Relaxed structures from a DFT study of Sb on B's site at the coherent twin boundary on (111) in BN (F-43m)

They can include metastable forms and reference structures, such as a clean host or a free molecule. Learned potentials proposed many of the starting structures, and made any amorphous part.

A guest at one site (B191N192Sb), relaxed in r2SCAN:
384
Lattice="7.6573 -4.4209 0 0 8.8419 0 0 0 33.382" pbc="T T T"
N 3.827 -2.199 1.512
N 6.378 -2.197 1.51
N 0.003 0.014 1.505
N 2.551 0.013 1.511
N 5.1 0.014 1.505
N 7.655 0.014 1.511
N 1.276 2.224 1.512
N 3.827 2.224 1.512
N 6.382 2.224 1.51
N 2.551 4.434 1.511
N 5.105 4.435 1.511
N 1.276 6.643 1.512
B 5.104 -2.934 2.032
B 7.656 -2.933 2.027
B 1.277 -0.725 2.028
B 3.826 -0.725 2.028
B 6.372 -0.72 2.023
B 2.551 1.488 2.032
B 5.104 1.487 2.027
B 7.656 1.487 2.032
B 1.276 3.699 2.031
B 3.827 3.699 2.031
B 6.388 3.701 2.023
B 2.551 5.905 2.032
N 5.104 -2.933 3.594
N 7.654 -2.929 3.584
N 1.278 -0.725 3.587
N 3.825 -0.725 3.587
N 6.364 -0.714 3.574
N 2.551 1.487 3.593
N 5.106 1.492 3.584
N 7.656 1.488 3.594
N 1.273 3.701 3.589
N 3.83 3.701 3.589
N 6.396 3.707 3.574
N 2.551 5.905 3.594
B 6.385 -3.665 4.108
B 2.551 -1.467 4.107
B 5.096 -1.458 4.108
B 7.632 -1.442 4.083
B 1.273 0.747 4.104
B 3.829 0.747 4.104
B 6.375 0.756 4.108
B 2.551 2.962 4.116
B 5.128 2.979 4.083
B 1.273 5.17 4.117
B 3.829 5.17 4.117
B 0.007 7.384 4.108
N 7.605 -1.429 5.609
N 5.155 2.992 5.609
N 6.385 -3.661 5.678
N 2.551 -1.472 5.668
N 5.089 -1.459 5.677
N 1.265 0.743 5.664
N 3.837 0.743 5.664
N 6.374 0.76 5.678
N 2.551 2.958 5.687
N 1.271 5.17 5.683
N 3.831 5.17 5.683
N 0.014 7.383 5.677
B 1.178 2.238 6.119
B 3.925 2.238 6.119
B 7.656 -4.411 6.203
B 3.823 -2.205 6.207
B 6.352 -2.187 6.191
B 2.551 -0.008 6.174
B 5.104 0.01 6.203
B 7.64 0.025 6.195
B 6.408 2.234 6.191
B 2.551 4.436 6.208
B 5.12 4.446 6.195
B 1.279 6.637 6.207
N 0.903 2.299 7.569
N 4.2 2.298 7.569
N 2.551 -0.127 7.739
N 6.294 -2.195 7.783
N 5.108 0.002 7.782
N 7.628 0.037 7.78
N 6.466 2.226 7.783
N 2.551 4.444 7.763
N 7.652 4.423 7.782
N 5.132 4.458 7.78
N 1.282 6.622 7.788
N 3.821 6.622 7.788
B 7.538 -2.936 8.265
B 3.836 -0.77 8.32
B 6.364 -0.729 8.314
B 5.222 1.485 8.265
B 1.238 3.705 8.302
B 3.864 3.705 8.302
B 6.396 3.692 8.314
B 0.023 5.902 8.314
B 2.551 5.896 8.308
B 5.08 5.902 8.314
B 1.266 8.072 8.32
Sb 2.551 1.744 8.423
N 3.825 -0.753 9.922
N 6.375 -0.743 9.906
N 0 1.468 9.906
N 5.103 1.468 9.906
N 1.258 3.671 9.924
N 3.845 3.671 9.924
N 6.385 3.678 9.906
N 0.002 5.885 9.91
N 2.551 5.881 9.904
N 5.101 5.885 9.91
N 1.277 8.089 9.922
N 2.551 1.382 10.339
B 6.375 -2.216 10.435
B 5.104 -0.01 10.435
B 7.649 -0.008 10.445
B 6.385 2.205 10.435
B 2.551 4.404 10.43
B 5.111 4.413 10.445
B 7.656 4.41 10.435
B 1.275 6.61 10.441
B 3.827 6.61 10.441
B 2.551 -0.073 10.562
B 1.246 2.196 10.556
B 3.857 2.196 10.556
N 6.376 -2.221 12.009
N 5.101 -0.013 12.01
N 7.647 -0.012 12.015
N 6.384 2.2 12.009
N 2.551 4.401 12.008
N 5.113 4.409 12.015
N 1.275 6.607 12.014
N 3.827 6.607 12.014
N 0.001 8.829 12.01
N 2.551 -0.075 12.1
N 1.243 2.209 12.082
N 3.859 2.209 12.082
B 5.1 -1.491 12.531
B 6.378 0.726 12.533
B 1.271 5.138 12.532
B 3.831 5.138 12.532
B 6.382 5.147 12.533
B 0.002 7.351 12.531
B 7.638 -1.479 12.562
B 1.268 0.708 12.572
B 3.834 0.708 12.572
B 2.551 2.941 12.565
B 5.122 2.942 12.562
B 2.551 7.323 12.574
N 5.101 -1.488 14.098
N 7.645 -1.482 14.115
N 1.271 0.718 14.119
N 3.832 0.718 14.119
N 6.378 0.725 14.099
N 2.551 2.936 14.114
N 5.115 2.939 14.115
N 1.274 5.139 14.099
N 3.829 5.139 14.099
N 6.382 5.146 14.099
N 2.551 7.334 14.124
N 0.001 7.354 14.098
B 7.652 -2.96 14.629
B 3.828 -0.758 14.631
B 6.374 -0.748 14.625
B 2.551 1.458 14.631
B 5.108 1.461 14.629
B 7.656 1.459 14.617
B 1.271 3.672 14.628
B 3.832 3.672 14.628
B 6.386 3.673 14.625
B 2.551 5.871 14.63
B 5.104 5.88 14.617
B 1.275 8.083 14.631
N 7.654 -2.959 16.186
N 3.828 -0.752 16.187
N 6.376 -0.747 16.184
N 2.551 1.461 16.186
N 5.105 1.462 16.186
N 7.656 1.461 16.18
N 1.273 3.672 16.185
N 3.829 3.672 16.185
N 6.384 3.674 16.184
N 2.551 5.876 16.187
N 5.104 5.882 16.18
N 1.275 8.09 16.187
B 6.378 -2.222 16.702
B 2.551 -0.014 16.704
B 5.103 -0.012 16.705
B 7.655 -0.011 16.702
B 1.274 2.199 16.704
B 3.829 2.199 16.704
B 6.382 2.199 16.702
B 2.551 4.407 16.705
B 5.105 4.41 16.702
B 1.275 6.617 16.703
B 3.828 6.617 16.703
B -0.001 8.83 16.705
N 6.379 -2.22 18.261
N 2.551 -0.011 18.262
N 5.103 -0.01 18.262
N 7.655 -0.01 18.261
N 1.275 2.2 18.261
N 3.828 2.2 18.261
N 6.381 2.201 18.261
N 2.551 4.41 18.263
N 5.104 4.411 18.261
N 1.275 6.62 18.261
N 3.828 6.62 18.261
N -0.001 8.832 18.262
B 5.103 -1.483 18.78
B 7.656 -1.483 18.779
B 1.275 0.727 18.78
B 3.827 0.727 18.78
B 6.38 0.728 18.78
B 2.551 2.938 18.78
B 5.104 2.938 18.779
B 7.656 2.938 18.78
B 1.275 5.148 18.78
B 3.828 5.148 18.78
B 6.38 5.149 18.78
B 2.551 7.358 18.78
N 5.104 -1.481 20.338
N 7.656 -1.481 20.338
N 1.275 0.73 20.338
N 3.827 0.73 20.338
N 6.38 0.73 20.338
N 2.551 2.94 20.338
N 5.104 2.94 20.338
N 7.656 2.94 20.338
N 1.275 5.15 20.338
N 3.828 5.15 20.338
N 6.38 5.151 20.338
N 2.551 7.361 20.338
B 7.656 -2.954 20.856
B 3.827 -0.743 20.856
B 6.38 -0.743 20.856
B 2.551 1.467 20.857
B 5.104 1.467 20.856
B 7.656 1.467 20.856
B 1.275 3.677 20.856
B 3.828 3.677 20.856
B 6.38 3.678 20.856
B 2.551 5.888 20.856
B 5.104 5.888 20.856
B 1.275 8.098 20.856
N 7.656 -2.952 22.414
N 3.827 -0.741 22.414
N 6.38 -0.741 22.414
N 2.551 1.469 22.415
N 5.104 1.469 22.414
N 7.656 1.469 22.415
N 1.275 3.68 22.415
N 3.828 3.68 22.415
N 6.38 3.68 22.414
N 2.551 5.89 22.414
N 5.104 5.89 22.415
N 1.275 8.101 22.414
B 6.38 -2.214 22.933
B 2.551 -0.004 22.933
B 5.104 -0.004 22.933
B 7.656 -0.004 22.933
B 1.275 2.207 22.933
B 3.828 2.207 22.933
B 6.38 2.207 22.933
B 2.551 4.417 22.933
B 5.104 4.417 22.933
B 7.656 4.417 22.933
B 1.275 6.628 22.933
B 3.827 6.628 22.933
N 6.38 -2.212 24.49
N 2.551 -0.002 24.49
N 5.104 -0.001 24.49
N 7.656 -0.002 24.49
N 1.275 2.209 24.49
N 3.828 2.209 24.49
N 6.38 2.209 24.49
N 2.551 4.419 24.49
N 5.104 4.419 24.49
N 7.656 4.419 24.49
N 1.275 6.63 24.49
N 3.828 6.63 24.49
B 5.104 -1.474 25.013
B 7.656 -1.474 25.013
B 1.275 0.736 25.013
B 3.828 0.736 25.013
B 6.38 0.736 25.013
B 2.551 2.947 25.013
B 5.104 2.947 25.013
B 7.656 2.947 25.013
B 1.275 5.157 25.013
B 3.828 5.157 25.013
B 6.38 5.157 25.013
B 2.551 7.367 25.013
N 6.38 -3.682 26.584
N 2.551 -1.472 26.584
N 5.104 -1.472 26.584
N 7.656 -1.472 26.584
N 1.275 0.738 26.584
N 3.828 0.738 26.584
N 6.38 0.738 26.584
N 2.551 2.949 26.584
N 5.104 2.949 26.584
N 7.656 2.949 26.584
N 1.275 5.159 26.584
N 3.828 5.159 26.584
B 7.656 -4.419 27.105
B 3.827 -2.208 27.105
B 6.38 -2.208 27.105
B 2.551 0.002 27.105
B 5.104 0.002 27.105
B 7.656 0.002 27.105
B 1.275 2.213 27.105
B 3.828 2.213 27.105
B 6.38 2.213 27.105
B 2.551 4.423 27.105
B 5.104 4.423 27.105
B 1.275 6.634 27.105
N 7.656 -4.416 28.662
N 3.827 -2.206 28.662
N 6.38 -2.206 28.662
N 2.551 0.005 28.662
N 5.104 0.005 28.662
N 7.656 0.005 28.662
N 1.275 2.215 28.662
N 3.828 2.215 28.662
N 6.38 2.215 28.662
N 2.551 4.425 28.662
N 5.104 4.425 28.662
N 1.275 6.636 28.662
B 5.104 -2.942 29.181
B 7.656 -2.942 29.181
B 1.275 -0.732 29.181
B 3.827 -0.732 29.181
B 6.38 -0.732 29.181
B 2.551 1.479 29.181
B 5.104 1.479 29.181
B 7.656 1.479 29.181
B 1.275 3.689 29.181
B 3.828 3.689 29.181
B 6.38 3.689 29.181
B 2.551 5.9 29.181
N 5.104 -2.94 30.739
N 7.656 -2.94 30.739
N 1.275 -0.729 30.739
N 3.827 -0.729 30.739
N 6.38 -0.729 30.739
N 2.551 1.481 30.738
N 5.104 1.481 30.739
N 7.656 1.481 30.739
N 1.275 3.692 30.739
N 3.828 3.692 30.739
N 6.38 3.691 30.739
N 2.551 5.902 30.739
B 6.38 -3.676 31.257
B 2.551 -1.466 31.258
B 5.103 -1.466 31.257
B 7.656 -1.465 31.258
B 1.276 0.745 31.257
B 3.827 0.745 31.257
B 6.38 0.745 31.257
B 2.551 2.956 31.258
B 5.104 2.955 31.258
B 7.657 2.955 31.257
B 1.275 5.166 31.258
B 3.828 5.166 31.258
N 6.38 -3.674 32.815
N 2.551 -1.464 32.817
N 5.103 -1.464 32.815
N 7.656 -1.463 32.816
N 1.276 0.748 32.815
N 3.827 0.748 32.815
N 6.38 0.747 32.815
N 2.551 2.958 32.816
N 5.104 2.958 32.816
N 1.275 5.168 32.816
N 3.828 5.168 32.816
N 0 7.378 32.815
B 3.827 -2.2 33.335
B 6.379 -2.2 33.334
B 0.001 0.012 33.332
B 2.551 0.011 33.334
B 5.102 0.012 33.332
B 7.656 0.011 33.335
B 1.275 2.222 33.335
B 3.827 2.222 33.335
B 6.381 2.221 33.334
B 2.551 4.432 33.335
B 5.104 4.432 33.335
B 1.275 6.642 33.335

A guest at one site (B191N192Sb), relaxed in r2SCAN:
384
Lattice="7.6573 -4.4209 0 0 8.8419 0 0 0 33.382" pbc="T T T"
N 6.391 -2.217 1.513
N 0.014 -0.005 1.506
N 2.564 -0.007 1.513
N 5.116 -0.007 1.512
N 1.287 2.203 1.512
N 3.84 2.202 1.513
N 6.393 2.204 1.512
N 0.009 4.414 1.513
N 2.563 4.41 1.506
N 5.117 4.415 1.511
N 1.287 6.622 1.511
N 3.84 6.623 1.512
B 3.841 -0.744 2.032
B 6.39 -0.743 2.033
B 0.011 1.468 2.029
B 2.565 1.466 2.032
B 5.117 1.465 2.032
B 1.286 3.676 2.029
B 3.84 3.676 2.028
B 6.4 3.681 2.024
B 0.011 5.887 2.033
B 2.563 5.878 2.024
B 5.116 5.887 2.033
B 1.288 8.097 2.028
N 3.842 -0.748 3.59
N 6.39 -0.743 3.595
N 0.011 1.47 3.588
N 2.564 1.466 3.594
N 5.12 1.466 3.59
N 1.285 3.675 3.588
N 3.845 3.676 3.585
N 6.409 3.686 3.575
N 0.013 5.886 3.595
N 2.564 5.869 3.575
N 5.117 5.886 3.595
N 1.291 8.094 3.585
B 6.398 -3.686 4.109
B 5.115 -1.482 4.117
B 1.284 0.729 4.105
B 3.841 0.728 4.117
B 6.392 0.731 4.117
B 0.005 2.943 4.108
B 2.562 2.943 4.105
B 5.144 2.951 4.084
B 1.286 5.142 4.109
B 3.843 5.143 4.109
B 2.567 7.331 4.084
B 0.019 7.362 4.109
N 5.169 2.969 5.609
N 2.565 7.3 5.61
N 6.401 -3.679 5.678
N 5.113 -1.484 5.684
N 1.277 0.724 5.665
N 3.838 0.731 5.688
N 6.393 0.733 5.684
N 0.001 2.946 5.669
N 2.563 2.952 5.665
N 1.281 5.137 5.678
N 3.846 5.14 5.679
N 0.023 7.36 5.679
B 2.528 -0.099 6.12
B 3.901 2.28 6.119
B 6.387 -2.21 6.208
B 5.117 -0.008 6.209
B 1.269 2.214 6.175
B 6.411 2.211 6.196
B 0.002 4.414 6.208
B 2.561 4.415 6.204
B 5.139 4.433 6.192
B 1.282 6.594 6.192
B 3.842 6.604 6.196
B 0.008 8.836 6.204
N 2.443 -0.367 7.571
N 4.091 2.489 7.57
N 1.166 2.273 7.74
N 6.376 -2.201 7.789
N 5.124 -0.013 7.764
N 7.646 -0.002 7.789
N 6.427 2.215 7.781
N 2.556 4.423 7.783
N 5.161 4.487 7.784
N 1.247 6.548 7.784
N 3.846 6.588 7.781
N -0.001 8.836 7.783
B 5.123 -2.931 8.315
B 7.624 -2.939 8.321
B 3.828 -0.781 8.303
B 6.382 -0.738 8.309
B 7.651 1.449 8.315
B 5.141 1.494 8.304
B 1.252 3.707 8.321
B 6.395 3.693 8.315
B 3.897 3.78 8.266
B 2.551 5.876 8.315
B 1.226 7.996 8.266
Sb 2.787 1.338 8.424
N 5.098 -2.941 9.911
N 7.644 -2.938 9.923
N 1.272 -0.734 9.907
N 3.808 -0.746 9.925
N 6.369 -0.731 9.905
N 5.102 1.495 9.925
N 7.648 1.475 9.911
N 1.261 3.69 9.923
N 3.823 3.685 9.907
N 6.378 3.69 9.907
N 2.545 5.892 9.907
N 2.472 1.519 10.34
B 6.362 -2.201 10.442
B 5.09 0.007 10.431
B 7.639 0.01 10.442
B 6.378 2.22 10.446
B 2.543 4.425 10.436
B 5.102 4.427 10.436
B 7.648 4.425 10.436
B 1.269 6.629 10.436
B 3.818 6.628 10.446
B 2.525 -0.019 10.557
B 1.212 2.246 10.563
B 3.83 2.242 10.557
N 7.647 -4.413 12.011
N 6.36 -2.199 12.015
N 5.088 0.009 12.009
N 7.636 0.011 12.015
N 6.375 2.223 12.017
N 2.539 4.424 12.011
N 5.097 4.429 12.01
N 1.265 6.632 12.01
N 3.814 6.629 12.016
N 2.535 -0.028 12.083
N 1.211 2.247 12.101
N 3.842 2.238 12.083
B 6.368 -3.674 12.532
B 5.086 -1.468 12.533
B 6.366 0.749 12.533
B 7.649 2.954 12.534
B 1.26 5.163 12.532
B 3.818 5.161 12.534
B 7.618 -1.452 12.575
B 1.248 0.744 12.573
B 3.823 0.739 12.566
B 2.531 2.966 12.573
B 5.109 2.965 12.563
B 2.538 7.354 12.563
N 6.369 -3.676 14.099
N 5.088 -1.466 14.1
N 7.627 -1.457 14.125
N 1.258 0.742 14.12
N 3.818 0.742 14.115
N 6.365 0.746 14.1
N 2.538 2.959 14.12
N 5.103 2.961 14.116
N 7.648 2.954 14.1
N 1.262 5.162 14.099
N 3.817 5.161 14.1
N 2.539 7.362 14.116
B 7.638 -2.938 14.632
B 3.816 -0.735 14.629
B 6.36 -0.726 14.631
B 2.539 1.48 14.632
B 5.096 1.483 14.629
B 7.644 1.48 14.618
B 1.257 3.694 14.632
B 3.82 3.693 14.63
B 6.374 3.694 14.626
B 2.54 5.894 14.626
B 5.092 5.901 14.618
B 1.263 8.107 14.63
N 7.643 -2.941 16.188
N 3.817 -0.733 16.186
N 6.364 -0.728 16.188
N 2.541 1.479 16.187
N 5.095 1.48 16.186
N 7.646 1.479 16.181
N 1.263 3.691 16.188
N 3.819 3.691 16.187
N 6.373 3.692 16.185
N 2.541 5.896 16.185
N 5.093 5.9 16.181
N 1.265 8.109 16.187
B 7.647 -4.416 16.706
B 6.368 -2.204 16.704
B 2.541 0.004 16.705
B 5.093 0.006 16.706
B 7.644 0.007 16.704
B 1.264 2.216 16.705
B 3.819 2.216 16.705
B 6.372 2.217 16.703
B 2.542 4.426 16.706
B 5.096 4.427 16.703
B 1.265 6.635 16.703
B 3.818 6.635 16.703
N 7.649 -4.417 18.263
N 6.371 -2.206 18.262
N 2.543 0.004 18.263
N 5.095 0.005 18.264
N 7.647 0.005 18.262
N 1.267 2.215 18.263
N 3.82 2.215 18.263
N 6.373 2.215 18.262
N 2.543 4.425 18.263
N 5.097 4.426 18.262
N 1.267 6.635 18.262
N 3.82 6.635 18.262
B 6.373 -3.68 18.781
B 5.096 -1.47 18.781
B 7.648 -1.469 18.781
B 1.268 0.741 18.781
B 3.82 0.741 18.781
B 6.372 0.741 18.781
B 2.544 2.951 18.781
B 5.097 2.951 18.78
B 7.649 2.951 18.781
B 1.268 5.161 18.781
B 3.82 5.161 18.781
B 2.544 7.371 18.78
N 5.098 -1.471 20.339
N 7.65 -1.471 20.339
N 1.27 0.74 20.339
N 3.822 0.74 20.339
N 6.374 0.74 20.339
N 2.546 2.95 20.339
N 7.651 2.95 20.339
N 5.098 2.95 20.339
N 1.27 5.16 20.339
N 3.822 5.16 20.339
N 6.375 5.161 20.339
N 2.546 7.371 20.339
B 7.651 -2.945 20.857
B 3.822 -0.734 20.857
B 6.375 -0.734 20.857
B 2.546 1.476 20.858
B 5.099 1.476 20.857
B 7.651 1.476 20.858
B 1.27 3.687 20.857
B 3.823 3.687 20.857
B 6.375 3.687 20.857
B 2.546 5.897 20.857
B 5.099 5.897 20.858
B 1.27 8.107 20.857
N 7.653 -2.946 22.416
N 3.824 -0.736 22.416
N 6.377 -0.735 22.416
N 2.548 1.475 22.416
N 5.101 1.475 22.416
N 7.653 1.475 22.416
N 1.272 3.685 22.416
N 3.825 3.685 22.415
N 6.377 3.685 22.415
N 2.548 5.896 22.415
N 5.101 5.896 22.416
N 1.272 8.106 22.415
B 6.378 -2.209 22.934
B 2.549 0.001 22.934
B 5.101 0.001 22.934
B 7.654 0.001 22.934
B 1.273 2.211 22.934
B 3.825 2.211 22.934
B 6.378 2.211 22.934
B 2.549 4.422 22.934
B 5.101 4.422 22.934
B 7.654 4.422 22.934
B 1.273 6.632 22.934
B 3.825 6.632 22.934
N 6.379 -2.211 24.491
N 2.551 0 24.491
N 5.103 0 24.491
N 7.656 0 24.491
N 1.275 2.21 24.491
N 3.827 2.21 24.491
N 6.379 2.21 24.491
N 2.551 4.421 24.491
N 5.103 4.421 24.491
N 7.656 4.421 24.491
N 1.275 6.631 24.491
N 3.827 6.631 24.491
B 5.104 -1.474 25.014
B 7.656 -1.474 25.015
B 1.275 0.736 25.015
B 3.828 0.736 25.014
B 6.38 0.736 25.014
B 2.551 2.947 25.015
B 5.104 2.947 25.014
B 7.656 2.947 25.014
B 1.275 5.157 25.014
B 3.828 5.157 25.014
B 6.38 5.157 25.014
B 2.551 7.368 25.014
N 5.106 -1.475 26.585
N 1.277 0.735 26.585
N 3.83 0.735 26.585
N 6.382 0.735 26.585
N 0.001 2.946 26.585
N 2.554 2.946 26.585
N 5.106 2.946 26.585
N 1.277 5.156 26.585
N 3.83 5.156 26.585
N 6.382 5.156 26.585
N 0.001 7.367 26.585
N 2.554 7.367 26.585
B 6.383 -2.212 27.106
B 2.554 -0.002 27.106
B 5.107 -0.002 27.106
B 1.278 2.208 27.106
B 3.83 2.208 27.106
B 6.383 2.208 27.106
B 0.002 4.419 27.106
B 2.554 4.419 27.106
B 5.107 4.419 27.106
B 1.278 6.629 27.106
B 3.83 6.629 27.106
B 0.002 8.84 27.106
N 6.385 -2.214 28.663
N 2.556 -0.003 28.663
N 5.109 -0.003 28.664
N 1.28 2.207 28.663
N 3.832 2.207 28.663
N 6.385 2.207 28.663
N 0.004 4.418 28.663
N 2.556 4.418 28.663
N 5.109 4.418 28.663
N 1.28 6.628 28.663
N 3.832 6.628 28.663
N 0.004 8.839 28.663
B 3.833 -0.74 29.182
B 6.385 -0.74 29.182
B 0.004 1.47 29.182
B 2.557 1.47 29.182
B 5.109 1.47 29.182
B 1.28 3.681 29.182
B 3.833 3.681 29.182
B 6.385 3.681 29.182
B 0.004 5.891 29.182
B 2.557 5.891 29.182
B 5.109 5.891 29.182
B 1.281 8.102 29.182
N 5.111 -2.952 30.74
N 3.835 -0.741 30.74
N 6.387 -0.741 30.74
N 0.006 1.469 30.74
N 2.559 1.469 30.739
N 5.111 1.469 30.74
N 1.282 3.679 30.74
N 3.835 3.679 30.74
N 6.387 3.68 30.74
N 0.006 5.89 30.74
N 2.558 5.89 30.74
N 1.283 8.1 30.74
B 6.388 -3.689 31.258
B 5.112 -1.479 31.259
B 1.284 0.732 31.258
B 3.836 0.732 31.259
B 6.388 0.732 31.259
B 0.007 2.942 31.259
B 2.559 2.942 31.258
B 5.112 2.942 31.259
B 1.283 5.153 31.258
B 3.835 5.153 31.258
B 0.007 7.363 31.258
B 2.559 7.363 31.259
N 6.39 -3.689 32.816
N 5.113 -1.48 32.817
N 1.286 0.731 32.816
N 3.838 0.731 32.817
N 6.39 0.731 32.817
N 0.009 2.941 32.818
N 2.561 2.94 32.816
N 5.114 2.941 32.817
N 1.284 5.151 32.816
N 3.837 5.152 32.816
N 0.009 7.362 32.816
N 2.561 7.362 32.817
B 6.39 -2.216 33.336
B 0.011 -0.005 33.333
B 2.562 -0.006 33.336
B 5.114 -0.006 33.336
B 1.286 2.204 33.335
B 3.838 2.204 33.336
B 6.391 2.204 33.336
B 0.008 4.415 33.336
B 2.561 4.413 33.333
B 5.114 4.415 33.335
B 1.285 6.625 33.335
B 3.838 6.625 33.336
